Relaxed crystal structures

SrCaMgTeO6 (Pc), relaxed in r2SCAN:
{"group": "Pc", "cell": {"a": 5.538, "b": 5.579, "c": 9.592, "beta": 125.23}, "sites": [["Sr", "2a", 0.255, 0.7726, 0.75], ["Ca", "2a", 0.743, 0.7076, 0.2517], ["Mg", "2a", 0.0007, 0.7532, 0.0003], ["Te", "2a", 0.5003, 0.7513, 0.4993], ["O", "2a", 0.1812, 0.7623, 0.2599], ["O", "2a", 0.7993, 0.7285, 0.7402], ["O", "2a", 0.2632, 0.4639, 0.0301], ["O", "2a", 0.7386, 0.048, 0.9599], ["O", "2a", 0.344, 0.9706, 0.0406], ["O", "2a", 0.679, 0.517, 0.9652]]}

SrCaMgWO6 (Pc), relaxed in r2SCAN:
{"group": "Pc", "cell": {"a": 5.513, "b": 5.576, "c": 9.554, "beta": 125.2}, "sites": [["Sr", "2a", 0.255, 0.7737, 0.75], ["Ca", "2a", 0.7438, 0.7048, 0.2524], ["Mg", "2a", 0.0012, 0.753, 0.0007], ["W", "2a", 0.5004, 0.7518, 0.4994], ["O", "2a", 0.1788, 0.7639, 0.2599], ["O", "2a", 0.7984, 0.7297, 0.7404], ["O", "2a", 0.2624, 0.4637, 0.0297], ["O", "2a", 0.7406, 0.0506, 0.9595], ["O", "2a", 0.3476, 0.9691, 0.0418], ["O", "2a", 0.6801, 0.5176, 0.9656]]}
